Relaxed structures from a DFT study of the reaction O-Sn(iPr)(NMe2)2* + H2O → O-Sn(iPr)(NMe2)(OH)* + HNMe2 (co-reactant's ligand exchange; following O-H* + Sn(iPr)(NMe2)3 → O-Sn(iPr)(NMe2)2* + HNMe2; the grafted Sn is bonded to two O of the surface) on amorphous InGaZnO4 with 6.9 OH per nm²

They can include metastable forms and reference structures, such as a clean host or a free molecule. Learned potentials proposed many of the starting structures, and made any amorphous part.

A slab (C7Ga12H32In12N2O55SnZn12), relaxed in r2SCAN+rVV10 with the first 49 atoms held:
133
Lattice="10.829 0 0 0.3179 10.7511 0 0 0 27.5" pbc="T T F"
H 6.159 1.301 6.038
H 9.985 6.903 6
O 6.706 1.677 6.732
H 1.831 8.44 6.737
O 10.09 6.826 6.95
O 8.868 9.608 7.05
H 6.772 5.285 7.134
O 2.513 8.651 7.381
H 3.297 10.146 7.561
Zn 3.717 7.121 7.902
Zn 6.086 3.032 8.03
O 6.423 4.947 7.963
O 2.601 5.678 8.016
In 7.698 0.346 8.124
Zn 0.766 6.134 8.088
Ga 9.493 8.29 8.071
O 3.888 10.652 8.162
O 5.386 7.717 8.442
O 4.489 2.702 9.114
O 0.259 7.92 9.051
O 1.716 3.176 9.243
Zn 1.709 9.127 9.236
Ga 4.83 9.322 9.173
O 7.258 2.042 9.269
In 2.622 1.39 9.402
H 9.552 5.044 9.396
O 10.501 5.272 9.447
O 6.345 10.305 9.376
O 8.415 7.617 9.45
In 3.377 4.463 9.578
In 6.727 6.307 9.645
O 9.246 10.389 9.787
O 0.994 0.127 9.881
O 3.435 8.629 10.243
In 5.629 1.426 10.6
O 8.09 4.944 10.619
O 4.987 5.459 10.582
Ga 10.218 0.599 10.681
O 9.913 2.411 10.734
Zn 8.079 2.971 10.749
In 10.23 7.105 10.838
In 7.68 9.351 10.783
In 0.573 3.853 10.89
O 3.678 0.929 11.12
O 2.184 5.177 11.183
Zn 4.381 7.154 11.381
O 6.287 7.765 11.385
O 6.467 2.804 11.964
Zn 2.419 8.977 11.968
O 0.553 8.516 11.882
O 6.562 0.061 11.976
O 1.537 2.334 12.105
O 10.393 5.543 12.203
Zn 5.673 4.564 12.285
Ga 8.677 4.985 12.429
O 9.968 0.336 12.531
O 8.751 8.321 12.489
Ga 2.888 1.197 12.881
O 3.319 7.331 12.906
Ga 7.089 7.549 13.058
Ga 10.284 9.333 13.114
O 8.914 3.31 13.184
O 7.183 5.723 13.216
In 2.331 5.431 13.259
O 3.03 10.119 13.329
In 10.759 2.174 13.445
In 6.515 1.232 13.61
O 4.297 4.642 13.684
O 4.437 1.684 13.896
Zn 4.077 8.636 14.175
O 5.994 8.383 14.25
O 0.961 4.07 14.431
O 1.617 1.355 14.498
O 1.225 6.639 14.655
Ga 4.756 3.271 14.799
O 10.741 9.567 14.888
O 6.615 2.88 15.016
Ga 8.396 3.371 14.977
O 7.744 10.708 15.029
H 1.727 7.299 15.171
Zn 1.842 10.316 15.247
O 9.707 2.113 15.432
H 5.881 5.962 15.4
O 9.068 5 15.511
Ga 0.169 5.367 15.602
Zn 9.206 0.303 15.726
O 2.887 8.717 15.747
Ga 6.91 9.192 15.65
O 8.213 7.914 15.945
In 1.447 2.63 16.126
O 3.594 3.253 16.279
O 6.207 5.646 16.252
Zn 10.113 8.399 16.364
Ga 7.952 6.168 16.456
H 3.428 8.836 16.539
H 3.709 4.043 16.822
O 10.579 6.679 16.95
O 1.392 0.721 17.034
O 5.683 9.45 16.965
O 0.68 4.285 17.12
H 5.558 10.386 17.148
O 9.897 10.09 17.407
H 0.654 0.499 17.615
H 2.249 7.039 17.995
H 9.965 2.358 18.095
H 9.199 10.103 18.067
H 7.658 3.791 18.177
N 8.332 5.786 18.359
Sn 10.557 5.345 18.585
H 6.422 4.943 18.7
C 7.476 4.669 18.799
H 2.815 5.595 18.843
H 8.68 7.806 18.875
C 2.395 6.594 18.983
H 6.985 7.304 19.012
H 0.353 8.511 19.129
C 9.884 2.369 19.186
C 8.022 6.984 19.167
H 8.84 2.111 19.443
H 3.141 7.199 19.511
H 10.514 1.553 19.576
N 10.289 3.643 19.722
H 7.689 4.403 19.837
C 1.086 6.565 19.773
C 0.582 7.974 20.054
H 8.166 6.781 20.234
H 1.356 8.552 20.572
H 1.238 6.024 20.711
H 10.518 7.984 20.682
C 10.058 3.741 21.141
H 9.006 3.558 21.424
H 10.33 4.732 21.517
H 10.663 3.006 21.694

A slab (C7Ga12H32In12N2O55SnZn12), relaxed in r2SCAN+rVV10 with the first 49 atoms held:
133
Lattice="10.829 0 0 0.3179 10.7511 0 0 0 27.5" pbc="T T F"
H 6.159 1.301 6.038
H 9.985 6.903 6
O 6.706 1.677 6.732
H 1.831 8.44 6.737
O 10.09 6.826 6.95
O 8.868 9.608 7.05
H 6.772 5.285 7.134
O 2.513 8.651 7.381
H 3.297 10.146 7.561
Zn 3.717 7.121 7.902
Zn 6.086 3.032 8.03
O 6.423 4.947 7.963
O 2.601 5.678 8.016
In 7.698 0.346 8.124
Zn 0.766 6.134 8.088
Ga 9.493 8.29 8.071
O 3.888 10.652 8.162
O 5.386 7.717 8.442
O 4.489 2.702 9.114
O 0.259 7.92 9.051
O 1.716 3.176 9.243
Zn 1.709 9.127 9.236
Ga 4.83 9.322 9.173
O 7.258 2.042 9.269
In 2.622 1.39 9.402
H 9.552 5.044 9.396
O 10.501 5.272 9.447
O 6.345 10.305 9.376
O 8.415 7.617 9.45
In 3.377 4.463 9.578
In 6.727 6.307 9.645
O 9.246 10.389 9.787
O 0.994 0.127 9.881
O 3.435 8.629 10.243
In 5.629 1.426 10.6
O 8.09 4.944 10.619
O 4.987 5.459 10.582
Ga 10.218 0.599 10.681
O 9.913 2.411 10.734
Zn 8.079 2.971 10.749
In 10.23 7.105 10.838
In 7.68 9.351 10.783
In 0.573 3.853 10.89
O 3.678 0.929 11.12
O 2.184 5.177 11.183
Zn 4.381 7.154 11.381
O 6.287 7.765 11.385
O 6.467 2.804 11.964
Zn 2.419 8.977 11.968
O 0.553 8.516 11.881
O 6.562 0.061 11.976
O 1.537 2.335 12.105
O 10.393 5.543 12.202
Zn 5.671 4.562 12.284
Ga 8.676 4.985 12.43
O 9.968 0.336 12.531
O 8.751 8.321 12.488
Ga 2.888 1.197 12.881
O 3.318 7.33 12.906
Ga 7.089 7.549 13.056
Ga 10.284 9.333 13.114
O 8.913 3.309 13.183
O 7.183 5.724 13.215
In 2.331 5.431 13.26
O 3.031 10.118 13.329
In 10.759 2.176 13.445
In 6.514 1.232 13.61
O 4.297 4.641 13.683
O 4.437 1.683 13.897
O 5.994 8.383 14.25
Zn 4.077 8.633 14.176
O 0.957 4.068 14.431
O 1.616 1.354 14.496
O 1.225 6.637 14.657
Ga 4.755 3.271 14.801
O 10.738 9.562 14.888
O 6.614 2.878 15.018
Ga 8.395 3.37 14.978
O 7.744 10.706 15.028
H 1.727 7.298 15.172
Zn 1.842 10.314 15.244
O 9.706 2.112 15.431
H 5.877 5.951 15.382
O 9.065 5.001 15.51
Ga 0.169 5.366 15.604
Zn 9.207 0.299 15.724
O 2.885 8.713 15.746
Ga 6.908 9.192 15.652
O 8.21 7.915 15.956
In 1.443 2.626 16.127
O 6.197 5.644 16.24
O 3.59 3.253 16.278
Zn 10.112 8.395 16.369
Ga 7.941 6.166 16.452
H 3.425 8.833 16.539
H 3.699 4.047 16.816
O 1.391 0.716 17.032
O 10.585 6.677 16.954
O 5.673 9.455 16.958
O 0.677 4.281 17.12
H 5.547 10.392 17.139
O 9.903 10.09 17.406
H 0.647 0.491 17.605
H 2.311 6.935 18.043
H 9.946 2.354 18.076
H 7.642 3.784 18.144
H 9.213 10.106 18.074
N 8.322 5.775 18.351
Sn 10.548 5.336 18.585
H 6.413 4.929 18.694
C 7.467 4.653 18.781
H 2.793 5.494 18.949
H 8.663 7.791 18.881
C 2.405 6.511 19.047
H 6.973 7.279 19.03
H 0.421 8.495 19.064
C 9.859 2.361 19.165
C 8.013 6.964 19.172
H 8.81 2.113 19.415
H 10.477 1.538 19.557
H 3.152 7.104 19.587
N 10.273 3.629 19.712
H 7.687 4.369 19.813
C 1.068 6.548 19.789
C 0.602 7.98 20.011
H 8.168 6.752 20.237
H 1.377 8.548 20.539
H 10.518 8.037 20.608
H 1.171 6.032 20.747
C 10.04 3.714 21.131
H 8.988 3.522 21.412
H 10.307 4.702 21.517
H 10.647 2.976 21.679

A slab (C7Ga12H32In12N2O55SnZn12), relaxed in r2SCAN+rVV10 with the first 49 atoms held:
133
Lattice="10.829 0 0 0.3179 10.7511 0 0 0 27.5" pbc="T T F"
H 6.159 1.301 6.038
H 9.985 6.903 6
O 6.706 1.677 6.732
H 1.831 8.44 6.737
O 10.09 6.826 6.95
O 8.868 9.608 7.05
H 6.772 5.285 7.134
O 2.513 8.651 7.381
H 3.297 10.146 7.561
Zn 3.717 7.121 7.902
Zn 6.086 3.032 8.03
O 6.423 4.947 7.963
O 2.601 5.678 8.016
In 7.698 0.346 8.124
Zn 0.766 6.134 8.088
Ga 9.493 8.29 8.071
O 3.888 10.652 8.162
O 5.386 7.717 8.442
O 4.489 2.702 9.114
O 0.259 7.92 9.051
O 1.716 3.176 9.243
Zn 1.709 9.127 9.236
Ga 4.83 9.322 9.173
O 7.258 2.042 9.269
In 2.622 1.39 9.402
H 9.552 5.044 9.396
O 10.501 5.272 9.447
O 6.345 10.305 9.376
O 8.415 7.617 9.45
In 3.377 4.463 9.578
In 6.727 6.307 9.645
O 9.246 10.389 9.787
O 0.994 0.127 9.881
O 3.435 8.629 10.243
In 5.629 1.426 10.6
O 8.09 4.944 10.619
O 4.987 5.459 10.582
Ga 10.218 0.599 10.681
O 9.913 2.411 10.734
Zn 8.079 2.971 10.749
In 10.23 7.105 10.838
In 7.68 9.351 10.783
In 0.573 3.853 10.89
O 3.678 0.929 11.12
O 2.184 5.177 11.183
Zn 4.381 7.154 11.381
O 6.287 7.765 11.385
O 6.467 2.804 11.964
Zn 2.419 8.977 11.968
O 0.554 8.515 11.882
O 6.564 0.063 11.974
O 1.537 2.336 12.107
O 10.393 5.543 12.203
Zn 5.67 4.561 12.283
Ga 8.676 4.986 12.43
O 9.971 0.335 12.531
O 8.753 8.321 12.486
Ga 2.887 1.197 12.882
O 3.317 7.33 12.905
Ga 7.09 7.552 13.057
Ga 10.285 9.332 13.115
O 8.914 3.311 13.185
O 7.183 5.726 13.218
In 2.33 5.432 13.261
O 3.027 10.119 13.329
In 10.76 2.175 13.447
In 6.514 1.232 13.609
O 4.297 4.641 13.685
O 4.437 1.684 13.894
O 5.992 8.397 14.238
Zn 4.074 8.634 14.175
O 0.957 4.068 14.436
O 1.618 1.356 14.501
O 1.225 6.638 14.659
Ga 4.755 3.269 14.802
O 10.74 9.56 14.89
O 6.613 2.877 15.016
Ga 8.394 3.366 14.979
O 7.746 10.71 15.024
H 1.729 7.298 15.175
Zn 1.84 10.315 15.246
H 5.886 5.914 15.335
O 9.708 2.108 15.428
O 9.064 4.988 15.531
Ga 0.172 5.365 15.608
Ga 6.911 9.194 15.641
Zn 9.21 0.297 15.722
O 2.885 8.714 15.745
O 8.211 7.907 15.916
In 1.445 2.628 16.133
O 6.186 5.641 16.212
O 3.593 3.244 16.281
Ga 7.925 6.168 16.438
Zn 10.107 8.39 16.367
H 3.423 8.829 16.539
H 3.71 4.029 16.829
O 1.383 0.716 17.034
O 10.571 6.668 16.954
O 5.694 9.445 16.966
O 0.702 4.295 17.131
H 5.569 10.38 17.155
O 9.873 10.079 17.405
H 0.646 0.494 17.617
H 9.877 2.365 17.956
H 9.159 10.099 18.048
H 7.505 3.871 18.197
N 8.288 5.829 18.349
H 1.773 7.775 18.47
Sn 10.497 5.325 18.572
H 6.347 5.087 18.749
C 7.388 4.76 18.82
H 8.756 7.829 18.841
C 9.764 2.339 19.042
H 7.036 7.432 18.992
C 8.052 7.051 19.144
H 0.338 8.497 19.178
H 8.708 2.086 19.259
H 10.37 1.5 19.423
C 1.208 7.876 19.4
H 2.714 5.544 19.477
N 10.167 3.587 19.636
H 7.615 4.487 19.853
C 0.835 6.515 19.973
H 1.834 8.424 20.113
H 8.192 6.85 20.212
C 2.072 5.702 20.349
H 1.82 4.721 20.756
H 0.211 6.653 20.863
C 9.931 3.618 21.056
H 2.667 6.239 21.095
H 8.875 3.43 21.325
H 10.211 4.585 21.483
H 10.526 2.849 21.575

A slab (C7Ga12H32In12N2O55SnZn12), relaxed in r2SCAN+rVV10 with the first 49 atoms held:
133
Lattice="10.829 0 0 0.3179 10.7511 0 0 0 27.5" pbc="T T F"
H 6.159 1.301 6.038
H 9.985 6.903 6
O 6.706 1.677 6.732
H 1.832 8.44 6.737
O 10.09 6.826 6.95
O 8.868 9.608 7.05
H 6.772 5.285 7.134
O 2.513 8.651 7.381
H 3.297 10.146 7.561
Zn 3.717 7.121 7.902
Zn 6.086 3.032 8.03
O 6.423 4.947 7.963
O 2.601 5.678 8.016
In 7.698 0.346 8.124
Zn 0.766 6.134 8.088
Ga 9.493 8.29 8.071
O 3.888 10.652 8.162
O 5.386 7.717 8.442
O 4.489 2.702 9.114
O 0.259 7.92 9.051
O 1.716 3.176 9.243
Zn 1.709 9.127 9.236
Ga 4.83 9.322 9.173
O 7.258 2.042 9.269
In 2.622 1.39 9.402
H 9.552 5.044 9.396
O 10.501 5.272 9.447
O 8.415 7.617 9.45
O 6.345 10.305 9.376
In 3.377 4.463 9.578
In 6.727 6.307 9.645
O 9.246 10.39 9.787
O 0.994 0.127 9.881
O 3.435 8.628 10.243
In 5.629 1.426 10.6
O 8.09 4.944 10.619
O 4.987 5.459 10.582
Ga 10.218 0.599 10.681
O 9.913 2.411 10.734
Zn 8.079 2.971 10.749
In 10.23 7.105 10.838
In 7.68 9.351 10.783
In 0.573 3.853 10.89
O 3.678 0.929 11.12
O 2.184 5.177 11.183
Zn 4.381 7.154 11.381
O 6.286 7.765 11.385
O 6.467 2.804 11.964
Zn 2.419 8.978 11.968
O 0.554 8.515 11.882
O 6.564 0.062 11.974
O 1.538 2.335 12.107
O 10.393 5.543 12.202
Zn 5.671 4.562 12.285
Ga 8.676 4.985 12.429
O 9.971 0.336 12.531
O 8.752 8.321 12.486
Ga 2.888 1.197 12.882
O 3.318 7.33 12.906
Ga 7.09 7.551 13.058
Ga 10.285 9.333 13.114
O 8.913 3.311 13.186
O 7.184 5.725 13.218
In 2.331 5.432 13.26
O 3.027 10.12 13.329
In 10.761 2.177 13.447
In 6.515 1.232 13.608
O 4.297 4.641 13.685
O 4.438 1.682 13.895
O 5.991 8.394 14.242
Zn 4.075 8.635 14.175
O 0.956 4.068 14.432
O 1.619 1.356 14.502
O 1.224 6.638 14.656
Ga 4.754 3.268 14.801
O 10.741 9.561 14.889
O 6.614 2.877 15.016
Ga 8.394 3.366 14.98
O 7.748 10.709 15.022
H 1.728 7.297 15.174
Zn 1.84 10.315 15.246
O 9.709 2.11 15.429
H 5.877 5.93 15.361
O 9.064 4.988 15.532
Ga 0.172 5.365 15.605
Ga 6.914 9.194 15.642
Zn 9.212 0.298 15.722
O 2.888 8.716 15.746
O 8.213 7.905 15.914
In 1.444 2.627 16.133
O 6.189 5.64 16.227
O 3.594 3.241 16.281
Ga 7.93 6.168 16.443
Zn 10.107 8.391 16.365
H 3.426 8.833 16.541
H 3.712 4.024 16.833
O 1.38 0.715 17.034
O 10.575 6.67 16.95
O 5.704 9.447 16.973
O 0.705 4.297 17.127
H 5.575 10.383 17.155
O 9.868 10.079 17.405
H 0.644 0.494 17.619
H 9.871 2.374 17.967
H 9.149 10.097 18.042
H 7.523 3.87 18.212
N 8.301 5.831 18.355
H 1.767 7.796 18.431
Sn 10.511 5.332 18.572
C 7.405 4.761 18.831
H 6.363 5.085 18.762
H 8.763 7.835 18.84
H 7.044 7.432 18.996
C 9.775 2.349 19.055
C 8.062 7.055 19.147
H 0.352 8.506 19.192
H 8.722 2.099 19.289
H 10.384 1.509 19.427
H 2.741 5.555 19.37
C 1.231 7.886 19.379
N 10.191 3.596 19.642
H 7.635 4.493 19.865
C 0.882 6.517 19.95
H 1.878 8.429 20.077
H 8.205 6.858 20.215
C 2.135 5.703 20.269
H 1.901 4.718 20.676
H 0.291 6.642 20.862
H 2.759 6.234 20.995
C 9.982 3.627 21.066
H 8.929 3.45 21.355
H 10.28 4.59 21.489
H 10.577 2.851 21.572

A slab (C7Ga12H32In12N2O55SnZn12), relaxed in r2SCAN+rVV10 with the first 49 atoms held:
133
Lattice="10.829 0 0 0.3179 10.7511 0 0 0 30" pbc="T T F"
H 6.159 1.301 6.038
H 9.985 6.903 6
O 6.706 1.677 6.732
H 1.831 8.44 6.737
O 10.09 6.826 6.95
O 8.868 9.608 7.05
H 6.772 5.285 7.134
O 2.513 8.651 7.381
H 3.297 10.146 7.561
Zn 3.717 7.121 7.902
Zn 6.086 3.032 8.03
O 6.423 4.947 7.963
O 2.601 5.678 8.016
In 7.698 0.346 8.124
Zn 0.766 6.134 8.088
Ga 9.493 8.29 8.071
O 3.888 10.652 8.162
O 5.386 7.717 8.442
O 4.489 2.702 9.114
O 0.259 7.92 9.051
O 1.716 3.176 9.243
Zn 1.709 9.127 9.236
Ga 4.83 9.322 9.173
O 7.258 2.042 9.269
In 2.622 1.39 9.402
H 9.552 5.044 9.396
O 10.501 5.272 9.447
O 6.345 10.305 9.376
O 8.415 7.617 9.45
In 3.377 4.463 9.578
In 6.727 6.307 9.645
O 9.246 10.389 9.787
O 0.994 0.127 9.881
O 3.435 8.629 10.243
In 5.629 1.426 10.6
O 8.09 4.944 10.619
O 4.987 5.459 10.582
Ga 10.218 0.599 10.681
O 9.913 2.411 10.734
Zn 8.079 2.971 10.749
In 10.23 7.105 10.838
In 7.68 9.351 10.783
In 0.573 3.853 10.89
O 3.678 0.929 11.12
O 2.184 5.177 11.183
Zn 4.381 7.154 11.381
O 6.287 7.765 11.385
O 6.467 2.804 11.964
Zn 2.419 8.977 11.968
O 0.553 8.516 11.881
O 6.562 0.061 11.975
O 1.538 2.334 12.105
O 10.393 5.542 12.202
Zn 5.672 4.563 12.284
Ga 8.676 4.985 12.43
O 9.97 0.336 12.53
O 8.752 8.321 12.487
Ga 2.888 1.197 12.882
O 3.318 7.33 12.905
Ga 7.089 7.55 13.057
Ga 10.284 9.333 13.114
O 8.914 3.309 13.182
O 7.182 5.725 13.214
In 2.33 5.431 13.26
O 3.031 10.118 13.329
In 10.761 2.177 13.445
In 6.512 1.23 13.611
O 4.297 4.642 13.683
O 4.436 1.683 13.899
O 5.993 8.386 14.248
Zn 4.076 8.633 14.177
O 0.958 4.068 14.431
O 1.617 1.353 14.497
O 1.221 6.637 14.654
Ga 4.756 3.272 14.801
O 10.739 9.562 14.888
O 6.614 2.878 15.016
Ga 8.396 3.368 14.976
O 7.744 10.706 15.027
H 1.724 7.297 15.17
Zn 1.84 10.313 15.244
O 9.706 2.11 15.43
H 5.875 5.951 15.376
O 9.064 5 15.508
Ga 0.168 5.365 15.604
Zn 9.207 0.299 15.724
O 2.883 8.712 15.745
Ga 6.909 9.191 15.65
O 8.211 7.911 15.944
In 1.445 2.626 16.128
O 6.195 5.643 16.233
O 3.592 3.253 16.28
Ga 7.938 6.164 16.447
Zn 10.111 8.393 16.368
H 3.421 8.829 16.54
H 3.702 4.045 16.819
O 1.391 0.715 17.031
O 10.584 6.675 16.955
O 5.68 9.451 16.962
O 0.675 4.279 17.12
H 5.555 10.387 17.146
O 9.9 10.086 17.404
H 0.65 0.491 17.609
H 9.956 2.35 18.067
H 7.631 3.789 18.147
H 2.303 6.942 18.051
H 9.209 10.103 18.072
N 8.317 5.779 18.348
Sn 10.542 5.334 18.584
H 6.406 4.94 18.696
C 7.459 4.661 18.782
H 2.789 5.496 18.948
H 8.664 7.797 18.873
H 6.971 7.291 19.016
C 2.399 6.512 19.052
H 0.412 8.492 19.08
C 9.863 2.353 19.156
C 8.009 6.973 19.163
H 8.815 2.096 19.399
H 10.486 1.533 19.548
H 3.144 7.103 19.595
N 10.264 3.623 19.706
H 7.68 4.38 19.814
C 1.061 6.541 19.794
C 0.592 7.971 20.024
H 8.159 6.764 20.229
H 10.506 8.023 20.619
H 1.364 8.537 20.558
H 1.164 6.019 20.749
C 10.019 3.707 21.124
H 8.963 3.524 21.395
H 10.29 4.692 21.514
H 10.615 2.963 21.674

A slab (C7Ga12H34In12N2O56SnZn12), relaxed in r2SCAN+rVV10 with the first 49 atoms held:
136
Lattice="10.829 0 0 0.3179 10.7511 0 0 0 30" pbc="T T F"
H 6.159 1.301 6.038
H 9.985 6.903 6
O 6.706 1.677 6.732
H 1.831 8.44 6.737
O 10.09 6.826 6.95
O 8.868 9.608 7.05
H 6.772 5.285 7.134
O 2.513 8.651 7.381
H 3.297 10.146 7.561
Zn 3.717 7.121 7.902
Zn 6.086 3.032 8.03
O 6.423 4.947 7.963
O 2.601 5.678 8.016
In 7.698 0.346 8.124
Zn 0.766 6.134 8.088
Ga 9.493 8.29 8.071
O 3.888 10.652 8.162
O 5.386 7.717 8.442
O 4.489 2.702 9.114
O 0.259 7.92 9.051
O 1.716 3.176 9.243
Zn 1.709 9.127 9.236
Ga 4.83 9.322 9.173
O 7.258 2.042 9.269
In 2.622 1.39 9.402
H 9.552 5.044 9.396
O 10.501 5.272 9.447
O 6.345 10.305 9.376
O 8.415 7.617 9.45
In 3.377 4.463 9.578
In 6.727 6.307 9.645
O 9.246 10.389 9.787
O 0.994 0.127 9.881
O 3.435 8.629 10.243
In 5.629 1.426 10.6
O 8.09 4.944 10.619
O 4.987 5.459 10.582
Ga 10.218 0.599 10.681
O 9.913 2.411 10.734
Zn 8.079 2.971 10.749
In 10.23 7.105 10.838
In 7.68 9.351 10.783
In 0.573 3.853 10.89
O 3.678 0.929 11.12
O 2.184 5.177 11.183
Zn 4.381 7.154 11.381
O 6.287 7.765 11.385
O 6.467 2.804 11.964
Zn 2.419 8.977 11.968
O 0.555 8.517 11.881
O 6.566 0.062 11.978
O 1.529 2.332 12.117
O 10.394 5.542 12.203
Zn 5.662 4.557 12.299
Ga 8.674 4.989 12.429
O 9.961 0.332 12.528
O 8.754 8.316 12.487
Ga 2.889 1.206 12.874
O 3.32 7.337 12.907
Ga 7.089 7.55 13.058
Ga 10.281 9.33 13.111
O 8.909 3.313 13.181
O 7.176 5.724 13.208
In 2.329 5.442 13.26
O 3.025 10.125 13.332
In 10.739 2.169 13.446
In 6.505 1.233 13.615
O 4.281 4.636 13.701
O 4.433 1.694 13.875
O 6.002 8.389 14.249
Zn 4.089 8.628 14.179
O 0.984 4.083 14.432
O 1.575 1.344 14.515
O 1.204 6.66 14.639
Ga 4.743 3.276 14.824
O 10.749 9.578 14.882
O 6.607 2.885 15.015
Ga 8.383 3.387 14.975
O 7.725 10.714 15.049
H 1.718 7.299 15.169
Zn 1.86 10.293 15.173
O 9.689 2.122 15.43
H 5.886 5.993 15.41
O 9.071 5.027 15.467
Ga 0.159 5.382 15.594
Zn 9.19 0.31 15.719
O 2.892 8.725 15.747
Ga 6.886 9.2 15.677
O 8.225 7.954 15.97
In 1.485 2.681 16.097
O 6.247 5.658 16.239
O 3.617 3.179 16.313
Ga 7.977 6.195 16.443
Zn 10.13 8.422 16.374
H 3.469 8.84 16.517
O 10.571 6.692 16.947
H 3.96 2.52 16.957
O 5.62 9.366 16.957
O 1.528 0.791 17.126
O 0.618 4.274 17.104
H 5.397 10.274 17.209
O 9.986 10.133 17.399
H 0.748 0.542 17.641
H 3.045 0.807 17.776
O 4.01 1.024 17.936
H 2.185 7.191 18.009
H 10.006 2.344 18.118
H 7.704 3.763 18.118
H 9.329 10.165 18.099
N 8.339 5.767 18.344
H 6.432 4.888 18.609
Sn 10.552 5.344 18.581
C 7.486 4.631 18.744
H 2.795 5.692 18.705
H 4.11 1.106 18.888
H 8.644 7.783 18.899
C 2.366 6.666 18.951
H 6.957 7.249 18.998
C 9.908 2.363 19.207
C 7.996 6.945 19.167
H 0.294 8.514 19.232
H 8.861 2.101 19.45
H 3.12 7.235 19.508
H 10.535 1.553 19.616
N 10.297 3.645 19.735
H 7.671 4.356 19.785
C 1.08 6.56 19.771
C 0.541 7.938 20.13
H 8.126 6.727 20.234
H 1.268 5.981 20.679
H 1.304 8.509 20.673
H 10.48 7.895 20.762
C 10.046 3.756 21.149
H 8.991 3.568 21.421
H 10.306 4.752 21.518
H 10.647 3.03 21.72

A slab (C7Ga12H34In12N2O56SnZn12), relaxed in r2SCAN+rVV10 with the first 49 atoms held:
136
Lattice="10.829 0 0 0.3179 10.7511 0 0 0 30" pbc="T T F"
H 6.159 1.301 6.038
H 9.985 6.903 6
O 6.706 1.677 6.732
H 1.831 8.44 6.737
O 10.09 6.826 6.95
O 8.868 9.608 7.05
H 6.772 5.285 7.134
O 2.513 8.651 7.381
H 3.297 10.146 7.561
Zn 3.717 7.121 7.902
Zn 6.086 3.032 8.03
O 6.423 4.947 7.963
O 2.601 5.678 8.016
In 7.698 0.346 8.124
Zn 0.766 6.134 8.088
Ga 9.493 8.29 8.071
O 3.888 10.652 8.162
O 5.386 7.717 8.442
O 4.489 2.702 9.114
O 0.259 7.92 9.051
O 1.716 3.176 9.243
Zn 1.709 9.127 9.236
Ga 4.83 9.322 9.173
O 7.258 2.042 9.269
In 2.622 1.39 9.402
H 9.552 5.044 9.396
O 10.501 5.272 9.447
O 6.345 10.305 9.376
O 8.415 7.617 9.45
In 3.377 4.463 9.578
In 6.727 6.307 9.645
O 9.246 10.389 9.787
O 0.994 0.127 9.881
O 3.435 8.629 10.243
In 5.629 1.426 10.6
O 8.09 4.944 10.619
O 4.987 5.459 10.582
Ga 10.218 0.599 10.681
O 9.913 2.411 10.734
Zn 8.079 2.971 10.749
In 10.23 7.105 10.838
In 7.68 9.351 10.783
In 0.573 3.853 10.89
O 3.678 0.929 11.12
O 2.184 5.177 11.183
Zn 4.381 7.154 11.381
O 6.287 7.765 11.385
O 6.467 2.804 11.964
Zn 2.419 8.977 11.968
O 0.553 8.523 11.868
O 6.575 0.066 11.979
O 1.529 2.312 12.116
O 10.388 5.55 12.203
Zn 5.675 4.564 12.282
Ga 8.674 4.985 12.43
O 9.982 0.355 12.538
O 8.752 8.328 12.48
Ga 2.882 1.204 12.875
O 3.312 7.338 12.902
Ga 7.094 7.551 13.059
Ga 10.283 9.347 13.089
O 8.922 3.313 13.182
O 7.18 5.726 13.222
In 2.323 5.432 13.257
O 2.981 10.136 13.342
In 10.793 2.202 13.509
In 6.5 1.223 13.62
O 4.294 4.651 13.676
O 4.433 1.679 13.862
O 5.984 8.416 14.218
Zn 4.067 8.638 14.167
O 0.965 4.08 14.382
O 1.648 1.405 14.586
O 1.191 6.665 14.625
Ga 4.729 3.261 14.769
O 10.726 9.594 14.864
O 6.589 2.906 15.008
Ga 8.374 3.361 14.962
O 7.643 10.718 15.115
H 1.705 7.293 15.167
Zn 1.828 10.312 15.211
O 9.654 2.091 15.438
O 9.044 4.991 15.496
Ga 10.979 5.345 15.53
H 5.892 5.98 15.521
Zn 9.147 0.284 15.702
O 2.891 8.713 15.74
Ga 6.903 9.139 15.665
O 8.28 7.897 15.816
In 1.506 2.557 16.307
O 3.612 3.198 16.254
Zn 10.149 8.398 16.305
O 6.225 5.829 16.415
Ga 8.024 6.2 16.468
H 3.402 8.886 16.542
O 10.572 6.677 16.912
O 0.593 4.268 17.035
O 1.26 0.534 17.062
H 3.904 3.638 17.058
O 5.767 9.08 17.087
H 5.594 8.136 17.215
O 9.847 10.064 17.392
H 0.413 0.277 17.46
H 2.372 6.876 17.842
H 9.806 2.386 18.005
H 9.12 10.049 18.02
H 7.604 3.871 18.234
N 8.414 5.816 18.395
Sn 10.609 5.352 18.528
O 2.141 2.586 18.646
H 2.066 1.619 18.687
H 2.873 5.413 18.699
H 6.479 5.088 18.842
C 2.521 6.438 18.833
C 7.518 4.749 18.876
H 8.871 7.823 18.873
H 0.588 8.469 18.985
C 9.819 2.369 19.099
H 1.319 2.951 19.089
H 7.16 7.403 19.066
C 8.185 7.038 19.195
H 3.317 7.007 19.328
H 10.323 1.441 19.411
H 8.78 2.295 19.452
N 10.514 3.534 19.63
C 1.239 6.506 19.665
H 7.77 4.46 19.9
C 0.819 7.948 19.918
H 8.348 6.844 20.262
H 1.64 8.496 20.395
H 1.394 5.988 20.615
H 10.778 8.024 20.573
C 10.382 3.592 21.074
H 9.333 3.595 21.412
H 10.861 2.72 21.542
H 10.867 4.485 21.475
